Relaxed point defects in HoNi5Zn7 (Imm2)

Each is one defect in a periodic cell, named by the atoms that it adds and removes. Nearby atoms may have rearranged, and its site needn't be the most stable one. Unless it was free, the lattice is the bulk crystal's, which may come from another functional.

One Ho vacancy (Ho3Ni20Zn28), relaxed in r2SCAN:
51
Lattice="4.9433 0 -8.3488 4.9433 0 8.3488 -4.9433 -8.4135 0" pbc="T T T"
Zn 2.472 -4.207 -6.951
Ni 1.262 -6.271 -6.053
Ni 3.681 -2.143 -6.053
Zn 4.943 0 -6.098
Ho 2.472 -4.207 -4.156
Zn 0 -6.012 -4.022
Zn 4.943 -2.401 -4.022
Zn 2.463 -7.118 -3.934
Zn 2.48 -1.296 -3.934
Zn 4.943 0 -2.782
Zn 0 -4.196 -2.085
Zn 4.943 -4.217 -2.085
Ni -1.221 -6.302 -1.903
Ni 1.221 -6.302 -1.903
Ni 3.691 -6.288 -1.941
Ni 1.253 -2.125 -1.941
Ni 3.723 -2.111 -1.903
Ni 6.164 -2.111 -1.903
Ni 2.52 0 -1.784
Ni 7.367 0 -1.784
Zn 2.472 -4.207 -1.221
Ho 4.943 0 0.025
Zn -2.505 -6.694 0.141
Zn 2.505 -6.694 0.141
Zn 2.438 -1.719 0.141
Zn 7.449 -1.719 0.141
Zn 4.943 -5.83 0.215
Zn 0 -2.584 0.215
Zn 0 -5.458 0.253
Zn 4.943 -2.955 0.253
Zn 2.472 -4.207 1.398
Zn 2.491 0 2.09
Zn 7.396 0 2.09
Ni -1.239 -6.309 2.267
Ni 1.239 -6.309 2.267
Ni 3.681 -6.271 2.296
Ni 1.262 -2.143 2.296
Ni 3.705 -2.105 2.267
Ni 6.182 -2.105 2.267
Ni 0 -4.2 2.453
Ni 4.943 -4.214 2.453
Zn 4.943 0 2.983
Ho 2.472 -4.207 4.193
Zn 0 -6.031 4.328
Zn 4.943 -2.382 4.328
Zn 2.48 -7.118 4.414
Zn 2.463 -1.296 4.414
Ni 1.253 -6.288 6.408
Ni 3.691 -2.125 6.408
Zn 4.943 0 6.547
Zn 2.472 -4.207 7.128

One Ni vacancy (Ho4Ni19Zn28), relaxed in r2SCAN:
51
Lattice="4.9433 0 -8.3488 4.9433 0 8.3488 -4.9433 -8.4135 0" pbc="T T T"
Zn 2.506 -4.207 -6.942
Ni 1.224 -6.281 -6.071
Ni 3.693 -2.105 -6.074
Zn 4.943 -0.004 -5.41
Ho 2.497 -4.207 -4.134
Zn 0 -6.059 -4.009
Zn 4.943 -2.403 -4.022
Zn 2.463 -7.121 -3.93
Zn 2.463 -1.293 -3.93
Zn 4.943 -0.018 -2.771
Zn 0 -4.207 -2.136
Zn 4.943 -4.207 -2.101
Ni -1.231 -6.312 -1.896
Ni 1.231 -6.312 -1.896
Ni 3.712 -6.314 -1.912
Ni 1.231 -2.102 -1.896
Ni 3.712 -2.099 -1.912
Ni 6.175 -2.099 -1.912
Ni 2.472 0 -1.702
Ni 7.415 0 -1.702
Zn 2.483 -4.207 -1.209
Ho 0 -8.395 0.003
Ho 0 -0.019 0.003
Zn -2.483 -6.602 0.16
Zn 2.483 -6.602 0.16
Zn 2.483 -1.811 0.16
Zn 7.404 -1.811 0.16
Zn 0 -5.494 0.253
Zn 4.943 -5.509 0.265
Zn 0 -2.92 0.253
Zn 4.943 -2.905 0.265
Zn 2.437 -4.207 1.407
Zn 2.472 0 2.054
Zn 7.415 0 2.054
Ni -1.251 -6.309 2.274
Ni 1.251 -6.309 2.274
Ni 3.719 -6.281 2.278
Ni 1.251 -2.105 2.274
Ni 3.719 -2.132 2.278
Ni 6.167 -2.132 2.278
Ni 0 -4.207 2.483
Zn 0 -8.41 2.939
Ho 2.447 -4.207 4.215
Zn 0 -6.011 4.327
Zn 4.943 -2.355 4.34
Zn 2.481 -7.121 4.418
Zn 2.481 -1.293 4.418
Zn 0 -8.395 5.578
Ni 1.231 -6.314 6.437
Ni 3.712 -2.102 6.453
Zn 2.46 -4.207 7.14

One Zn vacancy (Ho4Ni20Zn27), relaxed in r2SCAN:
51
Lattice="4.9433 0 -8.3488 4.9433 0 8.3488 -4.9433 -8.4135 0" pbc="T T T"
Ho 4.943 0 -8.326
Zn 2.472 -4.207 -6.943
Ni 1.237 -6.318 -6.056
Ni 3.707 -2.095 -6.056
Zn 4.943 0 -5.322
Ho 2.472 -4.207 -4.162
Zn 0 -6.054 -3.985
Zn 4.943 -2.36 -3.985
Zn 2.45 -7.13 -3.919
Zn 2.493 -1.284 -3.919
Zn 0 -4.196 -2.108
Zn 4.943 -4.218 -2.108
Ni -1.265 -6.254 -1.917
Ni 1.265 -6.254 -1.917
Ni 3.72 -6.314 -1.9
Ni 3.679 -2.159 -1.917
Ni 6.208 -2.159 -1.917
Ni 1.223 -2.1 -1.9
Ni 2.401 0 -1.749
Ni 7.486 0 -1.749
Zn 2.472 -4.207 -1.198
Ho 4.943 0 -0.636
Zn -2.458 -6.642 0.163
Zn 2.458 -6.642 0.163
Zn 2.486 -1.772 0.163
Zn 7.401 -1.772 0.163
Zn 0 -5.561 0.254
Zn 4.943 -5.491 0.268
Zn 0 -2.923 0.268
Zn 4.943 -2.853 0.254
Zn 2.472 -4.207 1.406
Zn 2.473 0 2.062
Zn 7.413 0 2.062
Ni -1.252 -6.28 2.288
Ni 1.252 -6.28 2.288
Ni 3.707 -6.318 2.292
Ni 1.237 -2.095 2.292
Ni 3.691 -2.133 2.288
Ni 6.195 -2.133 2.288
Ni 0 -4.196 2.474
Ni 4.943 -4.218 2.474
Zn 4.943 0 2.654
Ho 2.472 -4.207 4.187
Zn 0 -6.022 4.327
Zn 4.943 -2.392 4.327
Zn 2.493 -7.13 4.429
Zn 2.45 -1.284 4.429
Zn 4.943 0 5.53
Ni 1.223 -6.314 6.449
Ni 3.72 -2.1 6.449
Zn 2.472 -4.207 7.15
